Relaxed structures from a DFT study of these cases:
- bis(ethylcyclopentadienyl)ruthenium adsorbed on a full inhibitor layer of chlorotrimethylsilane (bound by SiMe3Cl → SiC3H8Cl* + ½ H2; 1.9 per nm²) on bare Ru(0001)
- the reaction Ru(EtCp)2 → C14H17Ru* + H* (by C-H scission; Ru(EtCp)2 = bis(ethylcyclopentadienyl)ruthenium) at a full inhibitor layer of chlorotrimethylsilane (bound by SiMe3Cl → SiC3H8Cl* + ½ H2; 1.9 per nm²) on bare Ru(0001)
- bis(ethylcyclopentadienyl)ruthenium adsorbed on a full inhibitor layer of chlorotrimethylsilane (bound by SiMe3Cl → SiC3H8Cl* + ½ H2; 1.9 per nm²), less one molecule per cell, on bare Ru(0001)
- the reaction Ru(EtCp)2 → C14H17Ru* + H* (by C-H scission; Ru(EtCp)2 = bis(ethylcyclopentadienyl)ruthenium) at a full inhibitor layer of chlorotrimethylsilane (bound by SiMe3Cl → SiC3H8Cl* + ½ H2; 1.9 per nm²), less one molecule per cell, on bare Ru(0001)

They can include metastable forms and reference structures, such as a clean host or a free molecule. Learned potentials proposed many of the starting structures, and made any amorphous part.

A slab (C23Cl3H42Ru101Si3), relaxed in r2SCAN+rVV10 with the first 50 atoms held:
172
Lattice="13.485 0 0 -6.7425 11.6784 0 0 0 27.5" pbc="T T F"
Ru 0 1.557 6
Ru 2.697 1.557 6
Ru 5.394 1.557 6
Ru 8.091 1.557 6
Ru 10.788 1.557 6
Ru -1.349 3.893 6
Ru 1.348 3.893 6
Ru 4.045 3.893 6
Ru 6.742 3.893 6
Ru 9.439 3.893 6
Ru -2.697 6.229 6
Ru 0 6.229 6
Ru 2.697 6.229 6
Ru 5.394 6.229 6
Ru 8.091 6.229 6
Ru -4.046 8.564 6
Ru -1.349 8.564 6
Ru 1.348 8.564 6
Ru 4.045 8.564 6
Ru 6.742 8.564 6
Ru -5.394 10.9 6
Ru -2.697 10.9 6
Ru 0 10.9 6
Ru 2.697 10.9 6
Ru 5.394 10.9 6
Ru 1.348 0.779 8.126
Ru 4.045 0.779 8.126
Ru 6.742 0.779 8.126
Ru 9.439 0.779 8.126
Ru 12.136 0.779 8.126
Ru 0 3.114 8.126
Ru 2.697 3.114 8.126
Ru 5.394 3.114 8.126
Ru 8.091 3.114 8.126
Ru 10.788 3.114 8.126
Ru -1.349 5.45 8.126
Ru 1.348 5.45 8.126
Ru 4.045 5.45 8.126
Ru 6.742 5.45 8.126
Ru 9.439 5.45 8.126
Ru -2.697 7.786 8.126
Ru 0 7.786 8.126
Ru 2.697 7.786 8.126
Ru 5.394 7.786 8.126
Ru 8.091 7.786 8.126
Ru -4.046 10.121 8.126
Ru -1.349 10.121 8.126
Ru 1.348 10.121 8.126
Ru 4.045 10.121 8.126
Ru 6.742 10.121 8.126
Ru 5.392 1.549 10.241
Ru 8.077 1.556 10.245
Ru 10.797 1.565 10.229
Ru 1.351 3.894 10.248
Ru -2.688 6.223 10.215
Ru 5.413 6.215 10.195
Ru 8.084 6.226 10.233
Ru -2.694 10.897 10.244
Ru -0.008 10.914 10.206
Ru 2.699 10.89 10.244
Ru 0.003 1.557 10.251
Ru 2.682 1.558 10.25
Ru -1.339 3.898 10.262
Ru 4.047 3.89 10.268
Ru 6.741 3.897 10.252
Ru 9.432 3.886 10.258
Ru -0.003 6.225 10.267
Ru 2.701 6.231 10.267
Ru -4.015 8.567 10.266
Ru -1.362 8.567 10.27
Ru 1.359 8.572 10.268
Ru 4.055 8.567 10.268
Ru 6.739 8.566 10.253
Ru -5.402 10.906 10.275
Ru 5.399 10.885 10.256
Ru 1.396 0.766 12.331
Ru 3.996 0.822 12.321
Ru 6.738 0.776 12.321
Ru 9.473 0.794 12.261
Ru 12.139 0.777 12.287
Ru 0.019 3.111 12.331
Ru 2.715 3.148 12.282
Ru 5.401 3.072 12.294
Ru 8.075 3.098 12.333
Ru 10.781 3.107 12.261
Ru -1.328 5.441 12.312
Ru 4.041 5.429 12.333
Ru 9.4 5.437 12.296
Ru 1.369 5.467 12.293
Ru 0.053 7.754 12.324
Ru 2.657 7.784 12.31
Ru 8.101 7.814 12.281
Ru -4.061 10.081 12.296
Ru 1.344 10.118 12.321
Ru 6.781 10.074 12.313
Ru 6.784 5.415 12.357
Ru 5.433 7.75 12.401
Ru -1.353 10.158 12.43
Ru -2.74 7.743 12.482
Ru 4.062 10.133 12.46
C 5.5 6.189 13.761
C -0.027 11.022 13.787
H 4.455 5.696 14.091
H 0.931 10.359 14.082
C 2.418 0.646 14.232
Cl 10.713 0.168 14.277
H 3.529 0.876 14.315
Cl -2.752 6.012 14.253
Si 4.742 8.761 14.355
Si -1.794 8.94 14.35
H 8.211 1.708 14.523
H 0.44 7.655 14.592
H -4.433 11.306 14.627
Cl -0.063 2.918 14.849
H 5.973 6.186 14.75
H -0.25 11.389 14.8
C 7.844 2.616 14.986
H 2.696 7.428 15.032
H 6.713 10.179 15.032
H 5.627 2.271 15.051
H 3.295 3.672 15.057
C -0.344 8.093 15.236
C 6.475 2.879 15.338
Si 1.695 1.824 15.476
H 9.723 3.728 15.479
C 3.437 8.062 15.527
H -3.957 9.479 15.522
C 6.022 9.495 15.539
C 8.649 3.652 15.559
C -2.906 9.413 15.808
C 2.886 3.172 15.942
H -0.711 7.28 15.869
H 0.166 8.826 15.871
H 8.25 6.62 16.013
H 6.62 8.68 15.964
H 2.905 8.888 16.011
C 6.45 4.081 16.101
C 7.79 4.575 16.232
H -2.6 10.378 16.227
H 3.92 7.469 16.313
H 5.539 10.03 16.364
H 3.722 2.742 16.506
H 5.561 4.551 16.496
H 2.399 3.928 16.562
H -2.812 8.659 16.596
H 0.222 0.249 16.671
C 8.209 5.88 16.827
C 1.025 0.928 16.962
H 10.654 0.905 17.03
Ru 7.642 2.573 17.153
H 9.235 5.789 17.194
H 1.387 11.384 17.32
H 1.814 0.335 17.434
H 6.279 6.557 17.565
H 0.631 1.631 17.698
C 8.014 0.582 17.944
C 7.293 6.386 17.934
C 10.532 1.25 18.061
H 11.052 2.21 18.131
C 9.078 1.454 18.347
H 7.657 7.332 18.339
H 5.814 0.622 18.369
C 6.789 1.069 18.493
H 7.234 5.658 18.746
H 12.219 0.09 18.8
H 3.918 10.947 18.94
C 11.16 0.237 19.021
C 7.084 2.249 19.241
C 8.493 2.48 19.158
H 9.033 3.289 19.627
H 6.372 2.848 19.787
H 11.07 0.57 20.057

A slab (C23Cl3H42Ru101Si3), relaxed in r2SCAN+rVV10 with the first 50 atoms held:
172
Lattice="13.485 0 0 -6.7425 11.6784 0 0 0 27.5" pbc="T T F"
Ru 0 1.557 6
Ru 2.697 1.557 6
Ru 5.394 1.557 6
Ru 8.091 1.557 6
Ru 10.788 1.557 6
Ru -1.349 3.893 6
Ru 1.348 3.893 6
Ru 4.045 3.893 6
Ru 6.742 3.893 6
Ru 9.439 3.893 6
Ru -2.697 6.229 6
Ru 0 6.229 6
Ru 2.697 6.229 6
Ru 5.394 6.229 6
Ru 8.091 6.229 6
Ru -4.046 8.564 6
Ru -1.349 8.564 6
Ru 1.348 8.564 6
Ru 4.045 8.564 6
Ru 6.742 8.564 6
Ru -5.394 10.9 6
Ru -2.697 10.9 6
Ru 0 10.9 6
Ru 2.697 10.9 6
Ru 5.394 10.9 6
Ru 1.348 0.779 8.126
Ru 4.045 0.779 8.126
Ru 6.742 0.779 8.126
Ru 9.439 0.779 8.126
Ru 12.136 0.779 8.126
Ru 0 3.114 8.126
Ru 2.697 3.114 8.126
Ru 5.394 3.114 8.126
Ru 8.091 3.114 8.126
Ru 10.788 3.114 8.126
Ru -1.349 5.45 8.126
Ru 1.348 5.45 8.126
Ru 4.045 5.45 8.126
Ru 6.742 5.45 8.126
Ru 9.439 5.45 8.126
Ru -2.697 7.786 8.126
Ru 0 7.786 8.126
Ru 2.697 7.786 8.126
Ru 5.394 7.786 8.126
Ru 8.091 7.786 8.126
Ru -4.046 10.121 8.126
Ru -1.349 10.121 8.126
Ru 1.348 10.121 8.126
Ru 4.045 10.121 8.126
Ru 6.742 10.121 8.126
Ru 5.391 1.542 10.249
Ru 10.795 1.564 10.235
Ru 6.746 3.895 10.241
Ru 9.439 3.882 10.242
Ru -2.682 6.229 10.243
Ru 5.412 6.212 10.194
Ru 8.086 6.221 10.222
Ru -0.002 10.907 10.202
Ru 2.701 10.894 10.249
Ru 0.016 1.56 10.261
Ru 2.688 1.563 10.255
Ru 8.079 1.551 10.254
Ru -1.349 3.903 10.252
Ru 1.354 3.895 10.251
Ru 4.043 3.894 10.265
Ru -0.009 6.227 10.258
Ru 2.695 6.234 10.258
Ru -4.029 8.581 10.254
Ru -1.355 8.571 10.274
Ru 1.356 8.571 10.27
Ru 4.053 8.565 10.267
Ru 6.73 8.568 10.262
Ru -5.392 10.913 10.271
Ru -2.696 10.894 10.252
Ru 5.404 10.885 10.257
Ru 4.036 0.805 12.291
Ru 9.473 0.813 12.29
Ru 12.137 0.774 12.268
Ru -0.021 3.142 12.316
Ru 2.723 3.113 12.303
Ru 5.41 3.056 12.293
Ru 8.069 3.109 12.294
Ru 10.753 3.149 12.27
Ru -1.331 5.443 12.29
Ru 4.032 5.432 12.324
Ru 6.751 5.392 12.349
Ru 9.422 5.425 12.292
Ru 1.365 5.464 12.28
Ru 2.667 7.789 12.308
Ru 8.104 7.8 12.283
Ru -4.048 10.136 12.304
Ru 1.364 10.12 12.319
Ru 6.785 10.086 12.305
Ru 1.37 0.787 12.365
Ru 6.755 0.836 12.375
Ru 0.034 7.737 12.353
Ru 5.415 7.733 12.395
Ru -1.337 10.174 12.428
Ru -2.75 7.756 12.455
Ru 4.085 10.129 12.467
C 5.493 6.164 13.78
C 0.018 11.004 13.767
H 4.455 5.691 14.111
H 1.004 10.356 14.065
Cl 10.812 0.144 14.263
Cl 9.306 6.892 14.264
Si -1.626 8.836 14.292
H 0.528 7.329 14.41
Si 4.784 8.74 14.368
C 1.408 0.699 14.523
H 3.095 3.5 14.684
H 2.374 0.282 14.841
Cl -0.651 3.173 14.75
H 5.988 6.157 14.76
H -0.188 11.374 14.782
H -6.103 11.654 14.823
H 5.988 2.969 14.991
H 2.645 7.547 14.979
C -0.223 7.819 15.07
H 7.022 9.653 15.109
H 4.663 0.642 15.198
H 9.761 2.617 15.194
H 1.879 4.549 15.425
Si 1.12 2.205 15.533
C 2.373 3.578 15.51
C 3.402 8.138 15.503
H -3.544 9.865 15.535
H 8.665 0.546 15.65
H 8.322 3.547 15.585
H -0.689 6.997 15.622
C 6.107 9.301 15.592
H 9.925 4.281 15.743
H 0.361 8.435 15.761
C -2.588 9.412 15.806
C 5.501 2.597 15.887
C 9.356 3.36 15.886
C 4.804 1.357 15.999
H 2.903 8.999 15.961
H 6.382 8.428 16.198
H 3.816 7.519 16.307
H 5.735 10.075 16.269
H -1.989 10.157 16.342
H 2.959 3.557 16.433
H -2.778 8.577 16.486
C 8.392 0.561 16.693
H 6.852 4.817 16.797
H 0.597 10.278 16.969
C 5.445 3.272 17.148
H 5.215 5.374 17.074
H -0.297 1.173 17.281
C 4.317 1.247 17.338
C 0.568 1.84 17.278
C 9.437 2.878 17.329
Ru 6.494 1.366 17.376
C 5.966 4.649 17.418
C 0.934 11.215 17.387
C 8.654 1.633 17.607
H 10.489 2.69 17.583
H 3.757 0.417 17.744
H 1.376 1.353 17.83
H 0.301 2.756 17.811
C 4.712 2.426 18.047
H 9.098 3.667 18.009
C 0.741 11.646 18.734
C 8.084 1.256 18.866
C 6.293 4.921 18.88
H 6.721 5.916 19.005
H 4.493 2.641 19.082
H 7.008 4.187 19.256
H 5.399 4.865 19.505
H 0.236 11.095 19.512
H 8.112 1.852 19.767

A slab (C23Cl3H42Ru101Si3), relaxed in r2SCAN+rVV10 with the first 50 atoms held:
172
Lattice="13.485 0 0 -6.7425 11.6784 0 0 0 27.5" pbc="T T F"
Ru 0 1.557 6
Ru 2.697 1.557 6
Ru 5.394 1.557 6
Ru 8.091 1.557 6
Ru 10.788 1.557 6
Ru -1.349 3.893 6
Ru 1.348 3.893 6
Ru 4.045 3.893 6
Ru 6.742 3.893 6
Ru 9.439 3.893 6
Ru -2.697 6.229 6
Ru 0 6.229 6
Ru 2.697 6.229 6
Ru 5.394 6.229 6
Ru 8.091 6.229 6
Ru -4.046 8.564 6
Ru -1.349 8.564 6
Ru 1.348 8.564 6
Ru 4.045 8.564 6
Ru 6.742 8.564 6
Ru -5.394 10.9 6
Ru -2.697 10.9 6
Ru 0 10.9 6
Ru 2.697 10.9 6
Ru 5.394 10.9 6
Ru 1.348 0.779 8.126
Ru 4.045 0.779 8.126
Ru 6.742 0.779 8.126
Ru 9.439 0.779 8.126
Ru 12.136 0.779 8.126
Ru 0 3.114 8.126
Ru 2.697 3.114 8.126
Ru 5.394 3.114 8.126
Ru 8.091 3.114 8.126
Ru 10.788 3.114 8.126
Ru -1.349 5.45 8.126
Ru 1.348 5.45 8.126
Ru 4.045 5.45 8.126
Ru 6.742 5.45 8.126
Ru 9.439 5.45 8.126
Ru -2.697 7.786 8.126
Ru 0 7.786 8.126
Ru 2.697 7.786 8.126
Ru 5.394 7.786 8.126
Ru 8.091 7.786 8.126
Ru -4.046 10.121 8.126
Ru -1.349 10.121 8.126
Ru 1.348 10.121 8.126
Ru 4.045 10.121 8.126
Ru 6.742 10.121 8.126
Ru 5.392 1.547 10.231
Ru -0.003 1.566 10.246
Ru 2.692 1.57 10.23
Ru 10.783 1.567 10.226
Ru 6.744 3.902 10.242
Ru 5.413 6.225 10.209
Ru 8.085 6.233 10.229
Ru -5.393 10.912 10.243
Ru -0.01 10.91 10.207
Ru 8.089 1.548 10.255
Ru -1.344 3.899 10.261
Ru 1.349 3.893 10.255
Ru 4.041 3.894 10.269
Ru 9.44 3.896 10.259
Ru -2.691 6.227 10.263
Ru -0.002 6.223 10.254
Ru 2.698 6.232 10.261
Ru -4.035 8.576 10.255
Ru -1.347 8.576 10.278
Ru 1.341 8.563 10.26
Ru 4.056 8.552 10.267
Ru 6.727 8.55 10.282
Ru -2.687 10.891 10.26
Ru 2.701 10.892 10.265
Ru 5.395 10.889 10.251
Ru 1.362 0.757 12.307
Ru 4.038 0.812 12.281
Ru 6.728 0.785 12.34
Ru 9.467 0.802 12.273
Ru 12.107 0.793 12.258
Ru 0.009 3.106 12.345
Ru 2.72 3.096 12.293
Ru 5.387 3.055 12.286
Ru 10.775 3.127 12.283
Ru -1.343 5.433 12.296
Ru 4.026 5.424 12.332
Ru 6.768 5.437 12.344
Ru 9.425 5.431 12.28
Ru 1.353 5.461 12.299
Ru 0.03 7.719 12.319
Ru 2.648 7.778 12.302
Ru 8.101 7.789 12.286
Ru -4.065 10.147 12.31
Ru 1.361 10.117 12.315
Ru 4.046 10.143 12.337
Ru 6.788 10.135 12.304
Ru 8.082 3.111 12.354
Ru -2.727 7.747 12.35
Ru 5.388 7.794 12.514
Ru -1.36 10.11 12.514
C 5.47 6.132 13.766
C 0.042 11.004 13.775
H 4.418 5.602 14.074
H 1.027 10.343 14.057
C -5.532 11.349 14.141
H 8.298 2.409 14.171
H 7.048 10.717 14.339
H -4.653 10.744 14.459
Si -1.692 9.152 14.621
Si 4.931 8.485 14.688
C 7.802 3.232 14.762
H 5.941 6.032 14.752
H 0.172 7.427 14.816
Cl -3.293 7.532 14.787
Cl 4.269 10.665 14.794
H -0.12 11.396 14.789
Cl -0.328 2.543 14.851
H 3.019 2.545 14.918
H 5.696 2.464 14.959
H 2.534 7.803 14.995
C 6.479 3.124 15.32
Si 1.099 1.032 15.414
H 9.557 4.483 15.384
C 8.527 4.194 15.542
C -0.313 8.175 15.459
C 3.435 7.815 15.617
H 7.202 9.078 15.63
C 2.65 1.982 15.781
H 0.465 8.86 15.808
H 3.615 6.788 15.947
H -1.958 11.251 15.941
C 6.318 8.535 15.967
C -2.37 10.242 16.015
H -3.457 10.32 15.986
H 3.448 1.314 16.113
H 6.64 7.509 16.172
H 2.025 11.522 16.151
H -0.719 7.643 16.324
C 6.367 4.054 16.398
H 4.366 4.738 16.485
C 7.639 4.706 16.532
H 3.23 8.431 16.498
H 2.437 2.691 16.587
Ru 7.915 2.544 16.828
H 6.115 11.657 16.846
H 5.964 8.975 16.903
C 0.368 0.396 17.007
C 8.62 0.49 17.004
H -2.095 9.82 16.986
H 10.607 1.508 17.19
C 5.116 4.327 17.175
H 7.889 5.455 17.268
H -5.741 11.278 17.407
H 4.699 3.376 17.518
H 6.493 0.103 17.594
C 9.599 1.375 17.556
C 7.42 0.635 17.762
H 0.302 1.188 17.756
H 5.624 6.263 18.014
C 5.304 5.274 18.35
C 8.995 2.062 18.653
C 7.64 1.612 18.785
H 4.371 5.398 18.901
H 6.058 4.893 19.041
H 9.467 2.807 19.277
H 5.668 2.058 19.448
C 6.678 1.992 19.863
H 6.93 2.988 20.238
H -0.316 11.668 20.665
C 6.697 0.986 21.017
H 7.692 0.923 21.459
H 5.993 1.273 21.801

A slab (C23Cl3H42Ru101Si3), relaxed in r2SCAN+rVV10 with the first 50 atoms held:
172
Lattice="13.485 0 0 -6.7425 11.6784 0 0 0 27.5" pbc="T T F"
Ru 0 1.557 6
Ru 2.697 1.557 6
Ru 5.394 1.557 6
Ru 8.091 1.557 6
Ru 10.788 1.557 6
Ru -1.349 3.893 6
Ru 1.348 3.893 6
Ru 4.045 3.893 6
Ru 6.742 3.893 6
Ru 9.439 3.893 6
Ru -2.697 6.229 6
Ru 0 6.229 6
Ru 2.697 6.229 6
Ru 5.394 6.229 6
Ru 8.091 6.229 6
Ru -4.046 8.564 6
Ru -1.349 8.564 6
Ru 1.348 8.564 6
Ru 4.045 8.564 6
Ru 6.742 8.564 6
Ru -5.394 10.9 6
Ru -2.697 10.9 6
Ru 0 10.9 6
Ru 2.697 10.9 6
Ru 5.394 10.9 6
Ru 1.348 0.779 8.126
Ru 4.045 0.779 8.126
Ru 6.742 0.779 8.126
Ru 9.439 0.779 8.126
Ru 12.136 0.779 8.126
Ru 0 3.114 8.126
Ru 2.697 3.114 8.126
Ru 5.394 3.114 8.126
Ru 8.091 3.114 8.126
Ru 10.788 3.114 8.126
Ru -1.349 5.45 8.126
Ru 1.348 5.45 8.126
Ru 4.045 5.45 8.126
Ru 6.742 5.45 8.126
Ru 9.439 5.45 8.126
Ru -2.697 7.786 8.126
Ru 0 7.786 8.126
Ru 2.697 7.786 8.126
Ru 5.394 7.786 8.126
Ru 8.091 7.786 8.126
Ru -4.046 10.121 8.126
Ru -1.349 10.121 8.126
Ru 1.348 10.121 8.126
Ru 4.045 10.121 8.126
Ru 6.742 10.121 8.126
Ru 10.79 1.565 10.229
Ru -1.338 3.897 10.249
Ru 1.355 3.89 10.249
Ru 6.738 3.903 10.243
Ru -2.693 6.222 10.199
Ru 0 6.226 10.25
Ru 5.411 6.222 10.197
Ru 8.084 6.233 10.221
Ru -0.001 10.896 10.188
Ru 2.693 10.896 10.249
Ru 5.402 10.888 10.246
Ru 5.412 1.534 10.284
Ru 0.013 1.557 10.262
Ru 2.691 1.56 10.251
Ru 8.061 1.551 10.274
Ru 4.039 3.895 10.272
Ru 9.432 3.893 10.251
Ru 2.704 6.232 10.271
Ru -4.016 8.568 10.262
Ru -1.368 8.575 10.276
Ru 1.356 8.568 10.255
Ru 4.053 8.572 10.264
Ru 6.736 8.576 10.252
Ru -5.393 10.91 10.271
Ru -2.683 10.901 10.251
Ru 10.781 3.119 12.247
Ru 4.016 0.785 12.295
Ru 9.485 0.806 12.269
Ru 12.13 0.775 12.274
Ru 0.001 3.13 12.321
Ru 2.697 3.123 12.289
Ru 5.377 3.099 12.32
Ru 8.082 3.161 12.311
Ru 4.037 5.434 12.323
Ru -1.333 5.458 12.287
Ru 1.355 5.469 12.288
Ru 6.756 5.464 12.34
Ru 9.399 5.452 12.28
Ru 0.039 7.749 12.286
Ru 2.639 7.784 12.319
Ru 8.091 7.819 12.273
Ru -4.058 10.092 12.302
Ru 1.342 10.086 12.297
Ru 6.781 10.076 12.303
Ru 1.38 0.785 12.351
Ru 5.422 7.766 12.402
Ru 6.741 0.847 12.548
Ru -2.731 7.754 12.455
Ru -1.354 10.172 12.5
Ru 4.05 10.152 12.455
C 5.49 6.222 13.772
C 0.064 10.783 13.954
H 7.271 0.176 14.118
C 6.702 2.259 14.084
H 4.46 5.682 14.08
H 1.042 10.11 14.093
Cl -2.75 5.947 14.232
Cl 10.712 0.179 14.29
Si 4.519 8.68 14.327
Si -2.185 9.019 14.388
C 1.613 0.665 14.493
H 8.869 2.824 14.606
H 2.673 0.471 14.732
H 4.518 2.311 14.701
C 7.806 3.034 14.704
H 2.339 7.368 14.734
C 5.496 2.765 14.763
Cl -0.539 3.143 14.79
H 5.927 6.258 14.776
H -5.672 11.439 14.793
H -0.022 7.844 15.002
H -0.297 10.706 14.979
H 2.717 3.791 15.104
H -4.493 9.725 15.145
C 3.099 7.906 15.321
H 6.399 10.016 15.319
C -0.877 8.262 15.546
Si 1.075 2.001 15.627
C 7.268 4.001 15.626
H 8.225 5.866 15.552
C -3.554 9.451 15.624
C 5.859 3.804 15.679
C 5.644 9.326 15.701
H 2.583 8.694 15.88
C 2.345 3.304 16.014
H 3.511 7.19 16.043
H -1.327 7.452 16.126
H 6.172 8.481 16.158
H -3.733 8.552 16.226
Ru 6.835 1.986 16.336
H 5.166 4.364 16.29
C 8.044 5.083 16.302
H -0.487 8.991 16.265
H -3.266 10.258 16.307
H 3.195 2.862 16.545
H 5.071 9.831 16.484
H 1.465 11.064 16.467
H 1.906 4.08 16.647
H 9.035 4.702 16.57
H 12.945 0.677 16.931
H 10.208 1.293 16.89
H -1.207 11.089 16.966
C 7.671 0.097 17.079
C 0.292 1.338 17.185
H 6.406 6.161 17.237
C 6.267 0.112 17.339
C 7.353 5.692 17.514
H 1.019 0.753 17.756
C 8.273 1.199 17.767
H -0.085 2.139 17.824
C 9.735 1.496 17.854
H 7.978 6.462 17.967
H 9.876 2.562 18.057
C 5.987 1.216 18.197
H 7.137 4.934 18.269
C 7.222 1.881 18.462
H 5.017 1.491 18.582
H 3.558 11.274 18.739
C 10.404 0.662 18.95
H 11.468 0.89 19.023
H 7.354 2.752 19.086
H 9.944 0.854 19.921

A slab (C20Cl2H34Ru101Si2), relaxed in r2SCAN+rVV10 with the first 50 atoms held:
159
Lattice="13.485 0 0 -6.7425 11.6784 0 0 0 27.5" pbc="T T F"
Ru 0 1.557 6
Ru 2.697 1.557 6
Ru 5.394 1.557 6
Ru 8.091 1.557 6
Ru 10.788 1.557 6
Ru -1.349 3.893 6
Ru 1.348 3.893 6
Ru 4.045 3.893 6
Ru 6.742 3.893 6
Ru 9.439 3.893 6
Ru -2.697 6.229 6
Ru 0 6.229 6
Ru 2.697 6.229 6
Ru 5.394 6.229 6
Ru 8.091 6.229 6
Ru -4.046 8.564 6
Ru -1.349 8.564 6
Ru 1.348 8.564 6
Ru 4.045 8.564 6
Ru 6.742 8.564 6
Ru -5.394 10.9 6
Ru -2.697 10.9 6
Ru 0 10.9 6
Ru 2.697 10.9 6
Ru 5.394 10.9 6
Ru 1.348 0.779 8.126
Ru 4.045 0.779 8.126
Ru 6.742 0.779 8.126
Ru 9.439 0.779 8.126
Ru 12.136 0.779 8.126
Ru 0 3.114 8.126
Ru 2.697 3.114 8.126
Ru 5.394 3.114 8.126
Ru 8.091 3.114 8.126
Ru 10.788 3.114 8.126
Ru -1.349 5.45 8.126
Ru 1.348 5.45 8.126
Ru 4.045 5.45 8.126
Ru 6.742 5.45 8.126
Ru 9.439 5.45 8.126
Ru -2.697 7.786 8.126
Ru 0 7.786 8.126
Ru 2.697 7.786 8.126
Ru 5.394 7.786 8.126
Ru 8.091 7.786 8.126
Ru -4.046 10.121 8.126
Ru -1.349 10.121 8.126
Ru 1.348 10.121 8.126
Ru 4.045 10.121 8.126
Ru 6.742 10.121 8.126
Ru 2.692 1.541 10.246
Ru 0.005 1.562 10.248
Ru 10.794 1.564 10.219
Ru 1.34 3.896 10.225
Ru 4.039 3.881 10.246
Ru 6.741 3.9 10.234
Ru -0.002 6.222 10.236
Ru 2.721 6.244 10.249
Ru 5.412 6.219 10.203
Ru 8.086 6.23 10.235
Ru -1.355 8.548 10.243
Ru -4.03 8.569 10.245
Ru -2.693 10.895 10.248
Ru 0.014 10.906 10.206
Ru 5.398 1.542 10.252
Ru 8.081 1.566 10.273
Ru -1.349 3.906 10.258
Ru 9.452 3.89 10.261
Ru -2.695 6.224 10.267
Ru 1.343 8.58 10.268
Ru 4.05 8.571 10.278
Ru 6.725 8.563 10.253
Ru -5.386 10.903 10.265
Ru 2.689 10.888 10.262
Ru 5.398 10.885 10.267
Ru 1.359 0.794 12.287
Ru 4.008 0.808 12.295
Ru 6.735 0.797 12.34
Ru 9.458 0.81 12.289
Ru 12.137 0.798 12.284
Ru -0.01 3.095 12.342
Ru 2.731 3.074 12.268
Ru 5.381 3.067 12.279
Ru 8.079 3.149 12.319
Ru 10.773 3.142 12.343
Ru 1.371 5.424 12.277
Ru 4.043 5.406 12.307
Ru 6.72 5.444 12.313
Ru 9.455 5.441 12.302
Ru -2.673 7.787 12.299
Ru -0.023 7.786 12.273
Ru 2.632 7.789 12.344
Ru 8.117 7.788 12.288
Ru -4.043 10.119 12.346
Ru 1.289 10.123 12.339
Ru 6.779 10.105 12.31
Ru 5.401 7.741 12.415
Ru -1.339 10.115 12.367
Ru 4.028 10.181 12.442
Ru -1.412 5.474 12.554
C 5.449 6.169 13.776
C -0.178 10.902 14.008
C 0.328 4.735 14.076
H 1.443 5.017 14.138
H 4.407 5.615 14.057
Cl 10.845 0.158 14.242
Si 4.254 8.602 14.245
H 6.616 0.322 14.298
H 1.89 7.321 14.267
Cl -5.355 9.307 14.286
H 7.233 3.639 14.409
C -0.01 3.356 14.486
H 0.685 10.371 14.473
H 1.982 2.549 14.56
Ru 10.258 4.351 14.603
C -0.62 5.675 14.64
Si -1.955 10.358 14.593
H 5.82 6.201 14.808
H 7.895 6.242 14.826
H -0.339 6.704 14.836
C 2.679 7.742 14.932
H 4.147 1.08 14.994
C 8.047 4.005 15.039
H 8.53 1.237 15.161
H 0.754 1.482 15.211
C 1.066 2.534 15.178
C -1.273 3.523 15.282
C 8.325 5.386 15.319
H -2.471 7.999 15.265
C 4.007 0.123 15.51
H 2.165 8.486 15.548
C -1.45 4.929 15.572
H 3 6.901 15.557
H -3.811 11.637 15.622
C -2.018 8.87 15.748
H 5.851 9.85 15.724
C 8.825 3.188 15.921
C 5.047 9.132 15.871
H -1.503 2.751 16.009
C 8.631 1.727 16.133
H -1.004 8.59 16.051
C 9.269 5.429 16.362
H 5.458 8.25 16.374
H 4.451 0.198 16.509
H 6.492 1.859 16.476
H 1.74 4.079 16.548
H -1.674 5.345 16.547
H 4.293 9.573 16.529
H 9.513 1.298 16.615
C 1.426 3.032 16.579
H -2.592 9.103 16.649
C 9.583 4.084 16.722
H 9.691 6.328 16.786
C 7.379 1.457 16.971
H 2.251 2.446 16.991
H 7.23 0.383 17.105
H 0.58 2.956 17.265
H 10.292 3.781 17.481
H 7.451 1.92 17.958
